Relaxed surfaces of GaSiO3 (C2/c)

Miller indices refer to the conventional cell with roughly a = 9.8 Å, b = 8.9 Å, c = 5.3 Å, beta = 106.5°. A slab's termination, or an adsorbate's site, needn't be the most stable one. Unless it was free, the lattice is the bulk crystal's, which may come from another functional.

A (100) slab (12 Ga, 36 O and 12 Si atoms), relaxed in r2SCAN+rVV10:
60
Lattice="5.34 0 0 0 8.9365 0 0 0 29.7782" pbc="T T F"
O 4.178 0.077 7.168
O 1.508 8.86 7.168
O 0.266 2.278 7.593
O 2.936 6.658 7.593
Si 0.216 0.691 7.782
Si 2.886 8.245 7.782
Ga 0.953 3.78 8.383
Ga 3.623 5.156 8.383
O 0.171 0.357 9.402
O 2.841 8.579 9.402
Ga 3.983 0.681 10.602
Ga 1.313 8.255 10.602
O 2.22 0.718 11.488
O 4.483 2.221 11.482
O 1.813 6.715 11.482
O 4.89 8.218 11.488
O 2.979 4.4 11.554
O 0.309 4.537 11.554
Si 4.352 3.707 12.087
Si 1.682 5.23 12.087
Si 2.224 0.818 13.115
Si 4.894 8.119 13.115
O 3.632 0.129 13.575
O 2.072 2.307 13.647
O 4.742 6.63 13.647
O 0.962 8.807 13.575
O 4.343 3.883 13.766
O 1.673 5.054 13.766
Ga 0.002 2.016 14.889
Ga 2.672 3.626 14.889
Ga 0.002 5.31 14.889
Ga 2.672 6.921 14.889
O 1.002 3.883 16.012
O 3.672 5.054 16.012
O 3.273 2.307 16.131
O 0.603 6.63 16.131
O 1.713 0.129 16.203
O 4.383 8.807 16.203
Si 3.121 0.818 16.664
Si 0.451 8.119 16.664
Si 0.993 3.707 17.691
Si 3.663 5.23 17.691
O 2.365 4.4 18.224
O 5.035 4.537 18.224
O 3.125 0.718 18.29
O 0.862 2.221 18.297
O 3.532 6.715 18.297
O 0.455 8.218 18.29
Ga 1.362 0.681 19.176
Ga 4.032 8.255 19.176
O 5.174 0.357 20.376
O 2.504 8.579 20.376
Ga 4.391 3.78 21.395
Ga 1.721 5.156 21.395
Si 5.129 0.691 21.996
Si 2.459 8.245 21.996
O 5.078 2.278 22.185
O 2.408 6.658 22.185
O 1.166 0.077 22.61
O 3.836 8.86 22.61

A (110) slab (8 Ga, 24 O and 8 Si atoms), relaxed in r2SCAN+rVV10:
40
Lattice="5.34 0 0 1.3374 6.4383 0 0 0 28.1947" pbc="T T F"
Ga 1.088 1.108 6.559
O 1.666 5.994 7.167
O 5.552 4.187 8.449
Si 1.58 5.071 8.473
O 2.869 4.083 8.592
Si 4.267 3.911 9.414
O 1.532 6.065 9.805
O 4.403 2.428 10.038
Ga 4.044 0.644 10.489
O 4.282 5.244 10.452
O 2.288 1.132 11.156
Ga 2.67 5.778 11.468
O 2.115 3.911 11.565
O 4.962 0.28 12.138
Si 2.284 2.433 12.167
Ga 5.329 4.502 12.642
O 3.678 2.328 13.03
O 1.015 2.204 13.196
O 3.212 5.872 13.33
Si 4.964 1.363 13.384
Si 3.051 5.312 14.811
O 4.803 0.802 14.864
O 1.66 4.47 14.998
O 4.337 4.347 15.165
Ga 2.686 2.173 15.552
Si 5.731 4.242 16.028
O 3.052 6.394 16.057
O 5.9 2.764 16.629
Ga 5.345 0.897 16.726
O 5.726 5.542 17.039
O 3.732 1.431 17.743
Ga 3.971 6.03 17.706
O 3.612 4.247 18.157
O 1.143 0.609 18.389
Si 3.748 2.763 18.781
O 5.146 2.591 19.603
Si 1.095 1.604 19.721
O 2.462 2.487 19.745
O 1.009 0.681 21.028
Ga 1.587 5.567 21.635

A (100) slab (20 Ga, 60 O and 20 Si atoms), relaxed in r2SCAN+rVV10 with the first 36 atoms held:
100
Lattice="5.34 0 0 0 8.9365 0 0 0 39.049" pbc="T T F"
O 0.98 3.857 15.918
O 3.65 5.08 15.918
O 3.189 2.266 16.241
O 0.519 6.671 16.241
O 1.641 0.094 16.338
O 4.311 8.842 16.338
Si 3.025 0.792 16.854
Si 0.355 8.145 16.854
Si 0.987 3.677 17.559
Si 3.657 5.26 17.559
O 2.372 4.374 18.075
O 5.042 4.563 18.075
O 0.823 2.202 18.173
O 3.493 6.734 18.173
O 3.032 0.611 18.496
O 0.362 8.325 18.496
Ga 1.34 0.911 19.524
Ga 4.01 2.611 19.524
Ga 1.34 6.325 19.524
Ga 4.01 8.026 19.524
O 4.987 0.611 20.553
O 2.317 8.325 20.553
O 1.856 2.202 20.876
O 4.526 6.734 20.876
O 0.308 4.374 20.973
O 2.978 4.563 20.973
Si 1.693 3.677 21.49
Si 4.363 5.26 21.49
Si 4.995 0.792 22.195
Si 2.325 8.145 22.195
O 1.039 0.094 22.711
O 3.709 8.842 22.711
O 4.831 2.266 22.808
O 2.161 6.671 22.808
O 1.7 3.857 23.131
O 4.37 5.08 23.131
O 4.176 0.072 7.171
O 1.506 8.865 7.171
O 0.256 2.276 7.614
O 2.926 6.66 7.614
Si 0.211 0.688 7.789
Si 2.881 8.248 7.789
Ga 0.931 3.782 8.409
Ga 3.601 5.154 8.409
O 0.163 0.341 9.407
O 2.833 8.596 9.407
Ga 3.973 0.68 10.605
Ga 1.303 8.257 10.605
O 2.213 0.709 11.507
O 4.475 2.222 11.464
O 2.96 4.39 11.544
O 0.29 4.547 11.544
O 1.805 6.714 11.464
O 4.883 8.228 11.507
Si 4.338 3.705 12.078
Si 1.668 5.232 12.078
Si 2.214 0.811 13.131
Si 4.884 8.126 13.131
O 3.624 0.132 13.602
O 0.954 8.805 13.602
O 2.042 2.29 13.675
O 4.331 3.862 13.749
O 1.661 5.075 13.749
O 4.712 6.646 13.675
Ga 5.289 1.932 14.939
Ga 2.687 3.594 14.871
Ga 0.017 5.342 14.871
Ga 2.619 7.005 14.939
Ga 2.731 1.932 24.11
Ga 0.061 7.005 24.11
Ga 5.333 3.594 24.178
Ga 2.663 5.342 24.178
O 3.689 3.862 25.299
O 1.019 5.075 25.299
O 4.396 0.132 25.447
O 0.637 2.29 25.374
O 3.307 6.646 25.374
O 1.726 8.805 25.447
Si 0.466 0.811 25.918
Si 3.136 8.126 25.918
Si 3.682 3.705 26.971
Si 1.012 5.232 26.971
O 0.467 0.709 27.542
O 5.06 4.39 27.505
O 2.39 4.547 27.505
O 3.137 8.228 27.542
O 3.545 2.222 27.585
O 0.875 6.714 27.585
Ga 4.046 0.68 28.444
Ga 1.376 8.257 28.444
O 2.517 0.341 29.642
O 5.187 8.596 29.642
Ga 1.748 3.782 30.64
Ga 4.418 5.154 30.64
Si 2.468 0.688 31.26
Si 5.138 8.248 31.26
O 2.424 2.276 31.435
O 5.094 6.66 31.435
O 3.844 0.072 31.878
O 1.174 8.865 31.878
